Relaxed surfaces of BiNb3O16Na11K (P1)

Miller indices refer to the conventional cell with roughly a = 8.1 Å, b = 8.1 Å, c = 8.2 Å, alpha = 109.8°, beta = 109.8°, gamma = 109.2°. A slab's termination, or an adsorbate's site, needn't be the most stable one. Unless it was free, the lattice is the bulk crystal's, which may come from another functional.

A (1-11) slab (3 Bi, 3 K, 33 Na, 9 Nb and 48 O atoms), relaxed in r2SCAN with the first 32 atoms held:
96
Lattice="9.3277 0 0 -0.1619 9.3282 0 0 0 27.6894" pbc="T T F"
O 5.563 3.645 12.481
O 3.612 5.536 12.469
O 3.54 1.489 12.623
O 1.551 3.48 12.605
O 7.617 5.863 12.581
O 5.603 7.775 12.622
Na 8.012 8.117 12.574
Na 5.831 1.038 12.675
Na 1.153 1.104 12.668
K 8.281 3.467 12.689
Na 1.103 5.809 12.702
Nb 5.758 5.914 12.738
Na 3.327 8.23 12.668
Nb 3.408 3.356 12.781
O 0.96 8.138 12.881
O 8.185 0.966 13.164
O 3.512 3.479 14.65
O 5.669 5.715 14.609
Na 3.358 5.793 14.942
Bi 1.039 8.061 14.949
O 3.101 8.149 14.919
Na 3.54 1.114 15.002
Nb 8.016 1.121 15.021
Na 1.126 3.499 15.021
Na 8.021 5.793 14.996
O 1.01 5.98 15.038
Na 5.624 8.063 14.992
O 6.144 1.001 15.101
Na 5.791 3.417 15.128
O 0.956 0.924 15.22
O 8.159 2.977 15.172
O 8.176 8.237 15.221
K 3.4 8.047 7.438
Na 8.05 3.385 7.927
O 6.215 8.221 7.897
O 8.402 0.876 7.99
O 2.925 1.078 7.955
Na 5.994 1.143 7.98
O 0.957 3.03 8.008
Na 3.381 3.348 7.975
Na 1.048 5.584 8.05
Na 5.845 5.812 8.032
O 8.22 6.261 7.984
O 0.729 8.438 7.97
O 5.699 3.468 8.204
Nb 1.093 1.163 8.344
Nb 8.063 8.113 8.306
O 3.436 5.629 8.446
O 1.108 1.114 10.206
O 7.835 3.517 10.236
O 8.036 8.138 10.164
Na 3.497 1.037 10.305
Bi 5.774 3.41 10.257
Na 1.059 3.461 10.341
Na 8.122 5.777 10.324
Nb 3.308 5.857 10.287
Na 5.657 8.221 10.289
Na 8.081 1.165 10.432
O 5.773 1.337 10.38
O 1.435 5.708 10.427
O 3.421 7.716 10.397
O 3.601 3.601 10.543
O 5.527 5.633 10.538
Na 1.075 8.076 10.473
Na 3.433 3.405 17.081
O 8.348 0.838 17.183
Na 5.746 5.741 17.193
O 0.816 8.275 17.19
O 3.029 1.192 17.276
O 1 3.084 17.326
Na 1.03 5.626 17.3
O 8.107 6.108 17.316
O 6.126 8.108 17.319
Na 5.838 1.087 17.38
Nb 1.164 1.223 17.421
Na 8.082 3.521 17.36
K 3.543 8.153 17.413
O 5.741 3.426 17.478
Nb 7.987 7.98 17.471
O 3.372 5.616 17.637
O 1.089 1.012 19.29
O 8.109 8.079 19.34
Bi 5.785 3.419 19.512
Nb 3.282 5.614 19.475
Na 8.07 1.08 19.67
Na 3.38 1.288 19.731
O 5.667 1.38 19.746
Na 0.893 3.336 19.749
O 1.424 5.54 19.72
O 5.513 5.487 19.747
Na 8.15 5.741 19.72
Na 1.115 7.998 19.678
O 7.831 3.471 19.759
Na 5.745 7.937 19.806
O 3.625 3.632 19.887
O 3.519 7.4 19.944

A (-111) slab (3 Bi, 3 K, 33 Na, 9 Nb and 48 O atoms), relaxed in r2SCAN with the first 32 atoms held:
96
Lattice="9.3277 0 0 0.0059 9.3777 0 0 0 27.6616" pbc="T T F"
O 3.618 3.767 12.444
O 5.548 5.705 12.52
O 3.449 7.761 12.545
O 5.674 1.628 12.641
O 1.408 5.824 12.595
Na 1.095 8.251 12.612
Na 8.027 1.242 12.723
Na 3.364 1.296 12.722
Na 1.109 3.536 12.719
Nb 3.28 5.905 12.715
Na 8.132 5.925 12.707
Na 5.745 8.258 12.678
Nb 5.764 3.501 12.825
O 7.623 3.658 12.772
O 1.016 1.201 12.91
O 8.132 8.306 13.063
O 3.423 5.77 14.571
O 5.609 3.632 14.684
Nb 8 8.164 14.931
Bi 1.045 1.307 14.99
Na 5.63 1.265 14.992
O 0.965 3.376 15.05
Na 8.018 3.683 15.026
Na 1.055 5.818 15.012
K 3.545 8.257 15.041
O 3.106 1.339 15.078
Na 3.333 3.59 15.14
Na 5.717 5.925 15.092
O 8.104 6.296 15.07
O 6.142 8.341 15.054
O 8.182 1.038 15.168
O 0.827 8.466 15.218
O 8.265 2.843 7.762
Na 1.157 3.27 7.894
Na 5.906 3.478 7.938
Na 8.068 6.216 7.941
O 8.441 8.509 7.868
O 6.178 1.008 8.009
Na 3.517 1.194 8.002
Na 3.352 5.931 8.01
O 1.001 6.439 7.987
Na 5.583 8.195 7.994
O 3.049 8.356 8.029
O 0.931 0.904 8.079
Nb 8.05 1.053 8.265
O 5.745 5.849 8.264
Nb 1.186 8.29 8.348
O 3.535 3.55 8.386
O 8.098 1.082 10.128
Nb 3.406 3.441 10.245
O 1.118 8.272 10.207
K 8.279 3.602 10.284
Na 1.038 5.896 10.291
Bi 5.787 5.965 10.315
Na 5.758 1.085 10.366
O 3.512 1.576 10.421
O 1.55 3.607 10.392
O 7.845 6.023 10.429
O 5.699 8.03 10.397
Na 3.465 8.352 10.37
Na 1.132 1.235 10.489
O 3.59 5.682 10.523
Na 8.07 8.235 10.538
O 5.565 3.74 10.574
Na 5.702 3.575 17.144
O 8.214 8.485 17.15
O 0.786 1.064 17.207
Na 3.284 5.978 17.177
Na 3.405 1.219 17.326
O 6.021 1.18 17.274
O 8.031 3.164 17.307
Na 0.938 3.667 17.33
O 0.937 6.314 17.315
Na 5.733 8.272 17.327
Nb 7.897 1.299 17.41
O 5.612 5.926 17.442
Na 7.98 5.875 17.365
O 2.867 8.369 17.439
Nb 1.001 8.191 17.468
O 3.324 3.611 17.559
O 8.022 1.109 19.264
O 0.877 8.323 19.336
Nb 3.308 3.554 19.392
Bi 5.576 5.986 19.476
Na 5.64 1.069 19.638
Na 1.061 1.283 19.576
O 3.445 1.71 19.697
O 3.475 5.725 19.704
Na 1.025 5.989 19.699
O 5.494 8.033 19.718
Na 7.912 8.235 19.681
Na 3.234 8.291 19.715
O 1.481 3.747 19.784
O 5.316 3.855 19.818
O 7.601 5.946 19.772
K 8.047 3.499 20.238

A (11-1) slab (3 Bi, 3 K, 33 Na, 9 Nb and 48 O atoms), relaxed in r2SCAN with the first 32 atoms held:
96
Lattice="9.3296 0 0 -0.0776 9.3774 0 0 0 27.6319" pbc="T T F"
O 5.704 3.713 12.443
O 3.722 5.663 12.455
Na 1.288 1.202 12.583
O 3.636 1.585 12.586
O 1.575 3.571 12.555
O 7.997 5.844 12.597
O 5.838 8.002 12.582
Na 5.936 1.066 12.669
Nb 3.438 3.456 12.678
Na 8.315 3.519 12.666
Na 1.151 5.861 12.669
Bi 5.917 5.933 12.662
Na 3.546 8.214 12.653
Na 8.17 8.181 12.685
O 8.358 1.093 12.98
O 1.177 8.277 13.092
O 3.522 3.615 14.535
O 5.865 5.965 14.724
Na 3.599 1.2 14.94
Nb 8.27 1.174 14.854
Na 8.225 5.942 14.941
Nb 1.333 8.103 14.947
O 6.417 1.024 15.029
O 8.428 3.032 15.019
Na 1.275 3.622 14.969
Na 3.577 5.883 15.042
Na 5.787 8.216 14.951
O 3.202 8.261 15.046
O 1.158 0.975 15.138
O 1.212 6.235 15.055
K 5.929 3.507 15.158
O 8.487 8.416 15.189
O 1.089 3.225 7.815
O 0.81 8.478 7.834
O 8.358 0.952 7.928
O 3.237 1.07 7.927
Na 5.791 1.223 7.941
Na 8.136 3.423 7.949
Na 1.189 5.802 7.913
O 8.288 6.397 7.943
O 6.203 8.354 7.865
Na 3.488 3.463 7.957
Na 5.923 5.9 7.992
Na 3.587 8.175 7.95
Bi 1.182 1.194 8.127
Nb 8.039 8.237 8.236
O 3.602 5.783 8.309
O 5.823 3.57 8.381
O 8.017 8.267 10.067
O 1.174 1.297 10.157
Nb 3.489 5.851 10.176
Na 3.53 1.251 10.297
Nb 5.95 3.421 10.251
Na 1.079 3.541 10.291
O 1.628 5.707 10.324
Na 8.187 5.851 10.304
O 3.64 7.714 10.336
Na 5.768 8.362 10.342
O 5.827 1.551 10.373
O 7.823 3.569 10.361
O 5.705 5.649 10.45
Na 8.197 1.224 10.515
O 3.781 3.721 10.495
K 1.171 8.184 10.554
O 8.507 0.974 17.125
O 1.083 8.4 17.111
Na 3.593 3.494 17.246
Na 6.006 5.933 17.175
O 6.316 8.277 17.245
Na 5.909 1.149 17.341
O 3.448 1.171 17.267
O 1.291 3.305 17.262
Na 8.366 3.569 17.311
O 8.34 6.28 17.26
Bi 1.37 1.234 17.356
Na 1.289 5.797 17.383
Na 3.635 8.244 17.375
Nb 8.178 8.152 17.387
O 3.698 5.827 17.483
O 6.022 3.531 17.586
O 8.261 8.297 19.247
Nb 3.733 5.813 19.349
O 1.299 1.247 19.41
Nb 6.043 3.526 19.422
Na 8.286 1.287 19.63
Na 8.114 5.932 19.649
Na 3.636 1.453 19.667
O 5.917 1.653 19.74
Na 1.211 3.544 19.694
O 7.91 3.678 19.736
O 4.014 3.783 19.732
O 5.795 5.582 19.671
O 1.9 5.666 19.736
O 3.873 7.644 19.732
Na 5.968 8.346 19.693
K 1.374 8.169 20.284
